Relaxed structures: Immm V3B4(001) on I4/mcm W2B(211)

8 cells of V3B4(001) on 2 of W2B(211), with [110] along [11-3]; the film is strained by −3.4% and −4.1% in the plane and +1.5% along its normal. The learned potential PET-MAD placed the film on the substrate, for up to three pairs of terminations. DFT then relaxed up to 6 Å on each side of the interface, with the rest of the substrate held and the rest of the film rigid, and the same atoms of each slab alone.

The interface (88 B, 48 V and 48 W atoms), relaxed in r2SCAN+rVV10:
184
Lattice="3.6976 7.2473 0 -5.4687 7.2473 0 0 0 38.4" pbc="T T F"
B 0.942 3.391 6.621
B 0.056 10.638 6.621
W -1.242 6.94 6.846
W 3.341 6.94 6.846
B -0.114 2.01 7.041
W -1.359 3.904 6.959
B -0.999 9.258 7.041
W -2.245 11.151 6.959
W -3.366 8.649 7.095
W 1.217 8.649 7.095
W -3.578 5.61 7.3
W 1.005 5.61 7.3
B -2.519 7.131 8.752
B 2.064 7.131 8.752
W 0.876 3.412 8.915
W -0.01 10.659 8.915
W -4.766 7.669 9.125
W -0.183 7.668 9.125
W -1.306 5.152 9.182
W -2.192 12.4 9.182
W -1.438 2.178 9.473
W -2.324 9.425 9.473
B -3.567 5.696 9.655
B 1.016 5.696 9.655
B -0.362 3.785 10.898
B -1.248 11.033 10.898
W -2.463 7.218 11.04
W 2.12 7.218 11.04
W 0.79 1.816 11.409
W -2.604 4.214 11.362
W 1.979 4.214 11.362
W -0.096 9.064 11.409
W -0.188 6.051 11.76
W -1.073 13.299 11.76
B -1.502 2.155 11.935
B -2.387 9.402 11.935
B -3.62 7.693 13.034
B 0.963 7.693 13.034
W -0.351 3.796 13.21
W -1.236 11.043 13.21
W -0.443 0.79 13.539
W -2.543 5.649 13.632
W 2.018 5.635 13.602
W -1.318 8.037 13.577
W -3.522 9.865 13.947
W 1.035 9.884 13.952
B -1.072 13.299 14.079
B -0.269 6.014 14.151
B -1.55 4.231 15.316
W 0.876 7.651 15.411
B -2.451 11.403 15.359
W -3.684 7.65 15.455
W -0.387 2.208 15.753
W 0.756 4.648 15.756
W -0.126 11.892 15.817
W -1.273 9.459 15.884
W 3.169 6.404 16.006
W -1.452 6.489 16.229
B -3.475 9.967 16.245
B 1.075 9.951 16.266
B -4.941 7.874 17.466
B -0.357 8.023 17.577
W -1.529 4.267 17.699
W -2.52 11.501 17.785
W 0.834 6.072 17.944
W 2 8.428 17.863
W 0.605 2.843 18.093
B 3.15 6.519 18.15
W -2.624 8.54 18.085
W -3.828 5.938 18.15
W -0.043 10.188 18.344
B -1.518 6.355 18.896
V -0.524 8.141 20.058
V -1.452 1.956 20.192
V -2.425 4.605 20.227
V 0.293 5.396 20.22
V 3.061 6.38 20.183
V -1.488 10.957 20.23
V 1.309 2.793 20.311
V -3.301 7.3 20.266
B 0.348 10.019 20.841
B -1.474 6.392 20.926
B 1.269 7.295 20.892
B -2.338 9.11 20.907
B -0.561 12.749 20.915
B 0.33 0.966 20.965
B -0.588 3.671 20.99
B 2.178 4.594 20.992
B 1.709 5.95 21.85
B -1.903 7.762 21.84
B 0.81 8.664 21.792
B -0.093 11.377 21.836
B -0.121 2.318 21.887
B -1.043 5.037 21.876
B -4.709 6.849 21.861
B -2.815 10.467 21.885
V -1.966 3.227 22.741
V -2.86 5.95 22.738
V -0.102 6.854 22.725
V 2.637 7.758 22.733
V -3.756 8.658 22.747
V -0.997 9.567 22.725
V -1.913 12.289 22.744
V 0.802 4.132 22.764
B -0.131 2.318 23.618
B -1.032 5.044 23.611
B 1.722 5.95 23.605
B -4.691 6.851 23.608
B -1.926 7.759 23.599
B 0.815 8.663 23.584
B -2.832 10.472 23.617
B -0.085 11.38 23.596
B 1.27 7.308 24.545
B 0.367 10.02 24.544
B -0.538 12.738 24.549
B 0.326 0.961 24.555
B -0.581 3.682 24.554
B 2.178 4.589 24.554
B -1.482 6.401 24.552
B -2.382 9.114 24.552
V 1.252 2.775 25.252
V -2.406 4.587 25.252
V 0.347 5.493 25.252
V 3.101 6.399 25.252
V -3.312 7.305 25.252
V -0.558 8.211 25.252
V 2.196 9.117 25.252
V -1.463 10.928 25.252
V 0.327 0.964 26.891
V -0.578 3.682 26.891
V 2.176 4.588 26.891
V -1.483 6.399 26.891
V 1.271 7.305 26.891
V -2.388 9.117 26.891
V 0.366 10.023 26.891
V -0.539 12.741 26.891
B 1.251 2.775 27.595
B -2.408 4.587 27.595
B 0.346 5.493 27.595
B 3.1 6.399 27.595
B -3.312 7.305 27.595
B -0.559 8.211 27.595
B 2.195 9.117 27.595
B -1.464 10.928 27.595
B -1.955 3.228 28.535
B 0.799 4.134 28.535
B -2.86 5.946 28.535
B -0.106 6.852 28.535
B 2.647 7.758 28.535
B -3.765 8.664 28.535
B -1.011 9.57 28.535
B -1.916 12.288 28.535
V -0.125 2.323 29.377
V -1.03 5.041 29.377
V 1.723 5.946 29.377
V -4.689 6.853 29.377
V -1.935 7.758 29.377
V 0.818 8.664 29.377
V -2.84 10.476 29.377
V -0.087 11.382 29.377
B -1.955 3.228 30.279
B 0.798 4.134 30.279
B -2.86 5.946 30.279
B -0.107 6.852 30.279
B 2.647 7.758 30.279
B -3.765 8.664 30.279
B -1.012 9.57 30.279
B -1.917 12.288 30.279
B 1.25 2.773 31.249
B -2.409 4.585 31.249
B 0.345 5.491 31.249
B 3.098 6.397 31.249
B -3.314 7.303 31.249
B -0.56 8.209 31.249
B 2.193 9.115 31.249
B -1.465 10.927 31.249
V 0.325 0.964 31.82
V -0.58 3.681 31.82
V 2.174 4.587 31.82
V -1.485 6.399 31.82
V 1.269 7.305 31.82
V -2.39 9.117 31.82
V 0.364 10.023 31.82
V -0.541 12.74 31.82

The strained slab of Immm V3B4(001) alone (64 B and 48 V atoms), relaxed in r2SCAN+rVV10:
112
Lattice="3.6976 7.2473 0 -5.4687 7.2473 0 0 0 25.6" pbc="T T F"
V 1.247 2.789 7.002
V -2.411 4.601 7.002
V 0.342 5.507 7.002
V 3.096 6.413 7.002
V -3.316 7.319 7.002
V -0.563 8.225 7.002
V 2.191 9.131 7.002
V -1.467 10.943 7.002
B 0.323 0.978 7.626
B -0.582 3.695 7.626
B 2.172 4.601 7.626
B -1.487 6.413 7.626
B 1.267 7.319 7.626
B -2.392 9.131 7.626
B 0.362 10.037 7.626
B -0.543 12.755 7.626
B -0.129 2.337 8.573
B -1.034 5.054 8.573
B 1.719 5.96 8.573
B -4.693 6.866 8.573
B -1.939 7.772 8.573
B 0.814 8.678 8.573
B -2.844 10.49 8.573
B -0.091 11.396 8.573
V -1.959 3.243 9.467
V 0.795 4.148 9.467
V -2.864 5.96 9.467
V -0.11 6.866 9.467
V 2.644 7.772 9.467
V -3.769 8.678 9.467
V -1.015 9.584 9.467
V -1.92 12.302 9.467
B -0.129 2.337 10.329
B -1.034 5.054 10.329
B 1.719 5.96 10.329
B -4.693 6.866 10.329
B -1.939 7.772 10.329
B 0.814 8.678 10.329
B -2.844 10.49 10.329
B -0.091 11.396 10.329
B 0.323 0.978 11.273
B -0.582 3.695 11.273
B 2.172 4.601 11.273
B -1.487 6.413 11.273
B 1.267 7.319 11.273
B -2.392 9.131 11.273
B 0.362 10.037 11.273
B -0.543 12.755 11.273
V 1.247 2.79 11.978
V -2.411 4.601 11.978
V 0.342 5.507 11.978
V 3.096 6.413 11.978
V -3.316 7.319 11.978
V -0.562 8.225 11.978
V 2.191 9.131 11.978
V -1.467 10.943 11.978
V 0.322 0.978 13.617
V -0.583 3.696 13.617
V 2.171 4.602 13.617
V -1.488 6.414 13.617
V 1.266 7.32 13.617
V -2.393 9.132 13.617
V 0.361 10.037 13.617
V -0.544 12.755 13.617
B 1.246 2.789 14.321
B -2.412 4.601 14.321
B 0.341 5.507 14.321
B 3.095 6.413 14.321
B -3.317 7.319 14.321
B -0.563 8.225 14.321
B 2.19 9.131 14.321
B -1.468 10.943 14.321
B -1.96 3.243 15.261
B 0.794 4.149 15.261
B -2.865 5.961 15.261
B -0.111 6.866 15.261
B 2.643 7.772 15.261
B -3.77 8.678 15.261
B -1.016 9.584 15.261
B -1.921 12.302 15.261
V -0.13 2.337 16.103
V -1.035 5.055 16.103
V 1.719 5.961 16.103
V -4.694 6.867 16.103
V -1.94 7.773 16.103
V 0.814 8.679 16.103
V -2.845 10.49 16.103
V -0.091 11.396 16.103
B -1.96 3.243 17.006
B 0.794 4.149 17.006
B -2.865 5.96 17.006
B -0.112 6.866 17.006
B 2.642 7.772 17.006
B -3.77 8.678 17.006
B -1.016 9.584 17.006
B -1.921 12.302 17.006
B 1.245 2.787 17.976
B -2.414 4.599 17.976
B 0.34 5.505 17.976
B 3.094 6.411 17.976
B -3.319 7.317 17.976
B -0.565 8.223 17.976
B 2.188 9.129 17.976
B -1.47 10.941 17.976
V 0.32 0.978 18.546
V -0.585 3.696 18.546
V 2.169 4.602 18.546
V -1.49 6.413 18.546
V 1.264 7.319 18.546
V -2.395 9.131 18.546
V 0.359 10.037 18.546
V -0.546 12.755 18.546
